Relaxed structures: I41/amd Sn(100) on Pm-3n V3Ge(111)

2 cells of Sn(100) on 1 of V3Ge(111), with [01-1] along [10-1]; the film is strained by +5.0% and −0.8% in the plane and −2.8% along its normal. The learned potential PET-MAD placed the film on the substrate, for up to three pairs of terminations. DFT then relaxed up to 6 Å on each side of the interface, with the rest of the substrate held and the rest of the film rigid, and the same atoms of each slab alone.

The interface (Ge9Sn16V27), relaxed in r2SCAN+rVV10:
52
Lattice="6.6889 0 0 -3.3445 5.7928 0 0 0 35.84" pbc="T T F"
Ge 3.335 5.79 7.061
V 4.091 0.483 7.738
V 1.71 1.997 7.736
V 4.218 3.307 7.736
Ge -0.004 3.861 8.405
V 1.689 0.102 8.972
V 5.751 1.415 8.973
V 2.582 4.275 8.973
Ge 3.341 1.931 9.77
V 0.837 2.383 10.365
V -1.704 3.874 10.367
V 0.858 5.33 10.366
Ge 6.686 0 11.034
V 2.495 0.468 11.736
V 5.034 1.928 11.733
V 2.502 3.397 11.735
Ge 0 3.862 12.39
V 5.017 0 13.073
V 0.836 1.448 13.073
V -2.508 4.345 13.073
Ge 3.345 1.928 13.778
V -0.836 2.382 14.45
V -0.858 5.319 14.449
V 1.697 3.871 14.451
Ge 3.346 5.787 15.114
V 4.225 0.438 15.786
V 1.624 1.903 15.785
V 4.196 3.426 15.785
Ge 0.002 3.852 16.418
V -0.779 1.464 17.217
V 2.456 4.368 17.208
V -1.671 5.725 17.212
Ge 3.349 1.924 17.616
V 0.948 2.536 18.448
V -1.597 3.683 18.453
V 0.664 5.32 18.453
Sn 1.739 0.456 20.06
Sn 5.374 1.277 20.088
Sn 2.874 4.014 20.052
Sn -0.004 3.859 20.786
Sn 1.969 0.399 23.074
Sn 4.821 1.301 23.098
Sn 3.343 3.944 23.063
Sn 0.559 3.034 23.477
Sn 5.349 0.377 26.056
Sn 1.446 1.338 26.054
Sn 3.677 3.273 26.056
Sn -0.227 4.235 26.054
Sn 1.969 0.434 28.837
Sn 4.831 1.267 28.849
Sn 0.296 3.33 28.837
Sn 3.159 4.163 28.849

The strained slab of I41/amd Sn(100) alone (Sn16), relaxed in r2SCAN+rVV10:
16
Lattice="6.6889 0 0 -3.3445 5.7928 0 0 0 21.6" pbc="T T F"
Sn 1.213 1.754 6.677
Sn 4.074 2.591 6.676
Sn -0.439 4.617 6.69
Sn 2.411 5.49 6.683
Sn 2.047 0.31 9.277
Sn 4.919 1.124 9.284
Sn 0.386 3.193 9.296
Sn 3.257 4.021 9.286
Sn 5.44 0.238 12.16
Sn 1.537 1.2 12.158
Sn 3.768 3.135 12.16
Sn -0.136 4.096 12.158
Sn 2.06 0.295 14.941
Sn 0.387 3.192 14.941
Sn 4.922 1.128 14.954
Sn 3.25 4.025 14.954

The interface (Ge9Sn16V27), relaxed in r2SCAN+rVV10:
52
Lattice="6.6889 0 0 -3.3445 5.7928 0 0 0 34.56" pbc="T T F"
V 4.018 0.544 6.643
V 1.8 2.017 6.644
V 4.191 3.204 6.643
Ge -0.006 3.858 7.146
V 1.689 0.103 7.798
V 5.749 1.416 7.8
V 2.584 4.271 7.798
Ge 3.341 1.928 8.699
V 0.805 2.376 9.157
V -1.694 3.905 9.156
V 0.881 5.302 9.155
Ge 3.342 5.792 9.874
V 2.49 0.45 10.584
V 5.051 1.931 10.58
V 2.49 3.409 10.582
Ge -0.001 3.861 11.209
V 5.017 0 11.899
V 0.836 1.448 11.899
V -2.508 4.345 11.899
Ge 3.344 1.932 12.598
V -0.841 2.39 13.281
V 1.696 3.871 13.279
V -0.856 5.328 13.278
Ge -0.001 0 13.954
V 4.207 0.435 14.604
V 1.613 1.933 14.608
V 4.203 3.43 14.61
Ge -0.004 3.87 15.267
V -0.827 1.544 15.993
V 2.42 4.314 16.011
V -1.61 5.739 16.013
Ge 3.343 1.927 16.462
V 0.939 2.505 17.309
V -1.653 3.721 17.319
V 0.698 5.365 17.33
Ge 6.663 0.021 17.753
Sn 2.093 0.626 19.247
Sn 2.854 3.618 19.2
Sn 5.048 1.435 19.358
Sn 0 3.803 19.622
Sn 1.542 1.305 22.221
Sn 3.386 3.642 22.177
Sn 5.353 0.553 22.256
Sn -0.397 4.434 22.399
Sn 1.973 0.477 25.146
Sn 4.759 1.438 25.144
Sn 0.301 3.373 25.146
Sn 3.086 4.335 25.144
Sn 5.282 0.534 27.927
Sn 1.455 1.366 27.94
Sn 3.609 3.43 27.927
Sn -0.217 4.263 27.94
